Relaxed structures: F-43m TiPtGe(110) on Fd-3m Ge(100)

2 cells of TiPtGe(110) on 3 of Ge(100), with [1-10] along [011]; the film is strained by +1.1% and −4.7% in the plane and +1.4% along its normal. The learned potential PET-MAD placed the film on the substrate, for up to three pairs of terminations. DFT then relaxed up to 6 Å on each side of the interface, with the rest of the substrate held and the rest of the film rigid, and the same atoms of each slab alone.

The interface (70 Ge, 6 H, 22 Pt and 22 Ti atoms), relaxed in r2SCAN+rVV10:
120
Lattice="4.0008 0 0 0 12.0024 0 0 0 60.48" pbc="T T F"
H 1.194 2.016 7.493
H 2.812 2.007 7.499
H 1.194 6.016 7.493
H 2.812 6.008 7.499
H 1.194 10.017 7.493
H 2.812 10.009 7.499
Ge 0.005 2.009 8.438
Ge 0.005 6.01 8.438
Ge 0.005 10.011 8.438
Ge 0.003 0.008 9.815
Ge 0.003 4.009 9.815
Ge 0.003 8.01 9.815
Ge 2.004 0.005 11.224
Ge 2.004 4.005 11.224
Ge 2.004 8.006 11.224
Ge 2.001 2.004 12.645
Ge 2.001 6.005 12.645
Ge 2.001 10.006 12.645
Ge 0 2 14.062
Ge 0 6.001 14.062
Ge 0 10.002 14.062
Ge 0 0 15.476
Ge 0 4.001 15.476
Ge 0 8.002 15.476
Ge 2 0 16.891
Ge 2 4.001 16.891
Ge 2 8.002 16.891
Ge 2 2 18.305
Ge 2 6.001 18.305
Ge 2 10.002 18.305
Ge 0 2 19.72
Ge 0 6.001 19.72
Ge 0 10.002 19.72
Ge 0 0 21.134
Ge 0 4.001 21.134
Ge 0 8.002 21.134
Ge 2 0 22.549
Ge 2 4.001 22.549
Ge 2 8.002 22.549
Ge 2 2 23.963
Ge 2 6.001 23.963
Ge 2 10.002 23.963
Ge 0.004 2.032 25.411
Ge 0.001 6.024 25.386
Ge 0.001 9.956 25.363
Ge 0.025 11.953 26.746
Ge 0.022 4.055 26.835
Ge 0.001 8.007 26.846
Ge 2.028 11.97 28.172
Ge 2.028 4.094 28.268
Ge 2 7.896 28.313
Ge 2.027 1.98 29.472
Ge 2.017 10.008 29.685
Ge 2.051 5.987 29.914
Ge 0.055 10.214 31.397
Ti 0.084 1.008 31.561
Ti 0.071 6.744 31.618
Ge 0.086 4.074 31.724
Pt 2.084 8.435 31.681
Pt 2.087 2.492 31.827
Ti 2.089 9.882 33.717
Pt 0.089 11.45 33.697
Ge 2.09 0.992 33.794
Ge 2.087 7.008 33.784
Ti 2.09 3.967 33.857
Pt 0.089 5.506 33.87
Ti 0.095 0.895 35.872
Pt 2.096 2.436 35.923
Ge 0.096 3.998 35.936
Ti 0.095 6.963 35.933
Pt 2.096 8.5 35.882
Ge 0.095 10.042 35.87
Ge 2.097 1.011 38.026
Ti 2.097 3.929 38.024
Pt 0.098 5.467 38.024
Ge 2.097 7.012 38.026
Ti 2.097 9.93 38.024
Pt 0.098 11.468 38.024
Ti 0.097 0.928 40.152
Pt 2.098 2.466 40.152
Ge 0.097 4.011 40.154
Ti 0.097 6.929 40.152
Pt 2.098 8.468 40.152
Ge 0.097 10.012 40.154
Ge 2.097 1.011 42.281
Ti 2.097 3.929 42.28
Pt 0.098 5.467 42.28
Ge 2.097 7.012 42.281
Ti 2.097 9.93 42.28
Pt 0.098 11.468 42.28
Ti 0.097 0.928 44.408
Pt 2.098 2.466 44.408
Ge 0.097 4.011 44.409
Ti 0.097 6.929 44.408
Pt 2.098 8.468 44.408
Ge 0.097 10.012 44.409
Ge 2.097 1.011 46.537
Ti 2.097 3.929 46.535
Pt 0.098 5.467 46.536
Ge 2.097 7.012 46.537
Ti 2.097 9.93 46.535
Pt 0.098 11.468 46.536
Ti 0.097 0.927 48.643
Ti 0.097 6.928 48.643
Pt 2.095 2.46 48.663
Ge 0.095 4.007 48.65
Pt 2.095 8.462 48.663
Ge 0.095 10.008 48.65
Pt 0.095 5.476 50.749
Pt 0.095 11.477 50.749
Ge 2.095 0.988 50.765
Ti 2.095 3.936 50.81
Ge 2.095 6.989 50.765
Ti 2.095 9.937 50.81
Pt 2.093 2.476 52.786
Pt 2.093 8.477 52.786
Ti 0.094 0.88 52.888
Ti 0.094 6.881 52.888
Ge 0.09 4.094 53.019
Ge 0.09 10.095 53.019

The strained slab of F-43m TiPtGe(110) alone (22 Ge, 22 Pt and 22 Ti atoms), relaxed in r2SCAN+rVV10:
66
Lattice="4.0008 0 0 0 12.0024 0 0 0 34.56" pbc="T T F"
Ge 0.1 4.624 6.49
Ge 0.1 10.625 6.49
Ti 0.1 1.335 6.69
Ti 0.1 7.336 6.69
Pt 2.1 2.942 6.765
Pt 2.1 8.944 6.765
Ge 2.101 1.484 8.79
Ti 2.101 4.413 8.755
Pt 0.101 5.976 8.799
Ge 2.101 7.485 8.79
Ti 2.101 10.414 8.755
Pt 0.101 11.977 8.799
Ti 0.101 1.419 10.911
Pt 2.101 2.949 10.903
Ge 0.101 4.503 10.901
Ti 0.101 7.42 10.911
Pt 2.101 8.95 10.903
Ge 0.101 10.504 10.901
Ge 2.102 1.5 13.025
Ti 2.101 4.418 13.023
Pt 0.102 5.957 13.023
Ge 2.102 7.501 13.025
Ti 2.101 10.419 13.023
Pt 0.102 11.958 13.023
Ti 0.101 1.417 15.151
Pt 2.102 2.956 15.151
Ge 0.101 4.501 15.153
Ti 0.101 7.419 15.151
Pt 2.102 8.957 15.151
Ge 0.101 10.502 15.153
Ge 2.102 1.5 17.28
Ti 2.101 4.418 17.279
Pt 0.102 5.957 17.279
Ge 2.102 7.501 17.28
Ti 2.101 10.419 17.279
Pt 0.102 11.958 17.279
Ti 0.101 1.417 19.407
Pt 2.102 2.956 19.407
Ge 0.101 4.501 19.408
Ti 0.101 7.419 19.407
Pt 2.102 8.957 19.407
Ge 0.101 10.502 19.408
Ge 2.102 1.5 21.536
Ti 2.101 4.418 21.535
Pt 0.102 5.957 21.535
Ge 2.102 7.501 21.536
Ti 2.101 10.419 21.535
Pt 0.102 11.958 21.535
Ti 0.101 1.417 23.642
Ge 0.1 4.497 23.649
Ti 0.101 7.418 23.642
Ge 0.1 10.498 23.649
Pt 2.099 2.95 23.663
Pt 2.099 8.951 23.663
Pt 0.099 5.965 25.748
Pt 0.099 11.966 25.748
Ge 2.099 1.477 25.764
Ti 2.1 4.425 25.809
Ge 2.099 7.479 25.764
Ti 2.1 10.426 25.809
Pt 2.097 2.965 27.785
Pt 2.097 8.966 27.785
Ti 0.098 1.369 27.887
Ti 0.098 7.37 27.887
Ge 0.094 4.584 28.018
Ge 0.094 10.585 28.018
